Relaxed surfaces of Cu3Se2 (P-421m)

Miller indices refer to the conventional cell with roughly a = 6.4 Å, c = 4.3 Å. A slab's termination, or an adsorbate's site, needn't be the most stable one. Unless it was free, the lattice is the bulk crystal's, which may come from another functional.

A (001) slab with H added as an adsorbate (12 Cu, 1 H and 8 Se atoms), relaxed in r2SCAN with the first 10 atoms held:
21
Lattice="6.3368 0 0 0 6.3368 0 0 0 20.7389" pbc="T T F"
Se 1.432 1.736 5.695
Se 4.905 4.601 5.695
Cu 5.49 2.322 6.304
Cu 0.847 4.015 6.304
Cu 0 0 6.861
Cu 3.168 3.168 6.861
Cu 2.161 1.007 7.903
Cu 4.176 5.33 7.903
Se 4.533 1.365 8.2
Se 1.804 4.972 8.2
Se 1.311 1.667 10.056
Cu 0.833 4.001 10.133
Se 4.836 4.48 10.056
Cu 5.222 2.053 10.523
Cu 3.036 4.154 11.513
Cu 0.985 6.205 11.513
Cu 2.957 1.619 11.625
Cu 4.787 6.126 11.625
Se 4.824 1.656 12.911
Se 1.44 4.609 13.146
H 2.37 5.538 13.817

A (001) slab with H added as an adsorbate (12 Cu, 1 H and 8 Se atoms), relaxed in r2SCAN with the first 10 atoms held:
21
Lattice="6.3368 0 0 0 6.3368 0 0 0 20.7389" pbc="T T F"
Se 1.432 1.736 5.695
Se 4.905 4.601 5.695
Cu 5.49 2.322 6.304
Cu 0.847 4.015 6.304
Cu 0 0 6.861
Cu 3.168 3.168 6.861
Cu 2.161 1.007 7.903
Cu 4.176 5.33 7.903
Se 4.533 1.365 8.2
Se 1.804 4.972 8.2
Cu 0.775 3.944 9.992
Se 1.371 1.691 10.113
Se 4.86 4.54 10.113
Cu 5.292 2.124 10.382
Cu 6.286 0.028 11.415
Cu 3.196 3.117 11.415
Cu 2.351 0.877 12.057
Cu 4.045 5.519 12.057
Se 1.73 4.898 12.631
Se 4.635 1.466 12.682
H 1.819 4.988 14.11

A (001) slab with CO added as an adsorbate (1 C, 12 Cu, 1 O and 8 Se atoms), relaxed in r2SCAN with the first 10 atoms held:
22
Lattice="6.3368 0 0 0 6.3368 0 0 0 20.7389" pbc="T T F"
Se 1.432 1.736 5.695
Se 4.905 4.601 5.695
Cu 5.49 2.322 6.304
Cu 0.847 4.015 6.304
Cu 0 0 6.861
Cu 3.168 3.168 6.861
Cu 2.161 1.007 7.903
Cu 4.176 5.33 7.903
Se 4.533 1.365 8.2
Se 1.804 4.972 8.2
Se 1.388 1.78 10.04
Se 4.887 4.617 10.155
Cu 5.363 2.236 10.283
Cu 0.932 4.142 10.283
Cu 0.012 0.05 11.353
Cu 3.118 3.154 11.351
Cu 2.491 0.677 11.816
Se 4.615 1.497 12.475
Se 1.669 4.889 12.476
Cu 4.183 5.32 12.452
C 4.844 4.658 14.034
O 5.179 4.325 15.063

A (001) slab (12 Cu and 8 Se atoms), relaxed in r2SCAN with the first 10 atoms held:
20
Lattice="6.3368 0 0 0 6.3368 0 0 0 20.7389" pbc="T T F"
Se 1.432 1.736 5.695
Se 4.905 4.601 5.695
Cu 5.49 2.322 6.304
Cu 0.847 4.015 6.304
Cu 0 0 6.861
Cu 3.168 3.168 6.861
Cu 2.161 1.007 7.903
Cu 4.176 5.33 7.903
Se 4.533 1.365 8.2
Se 1.804 4.972 8.2
Se 1.367 1.802 10.042
Se 4.966 4.539 10.051
Cu 5.328 2.166 10.339
Cu 1.002 4.177 10.339
Cu 3.172 3.169 11.393
Cu 6.336 6.333 11.392
Cu 2.333 0.836 11.921
Cu 4.025 5.48 11.969
Se 4.616 1.424 12.548
Se 1.744 4.89 12.548
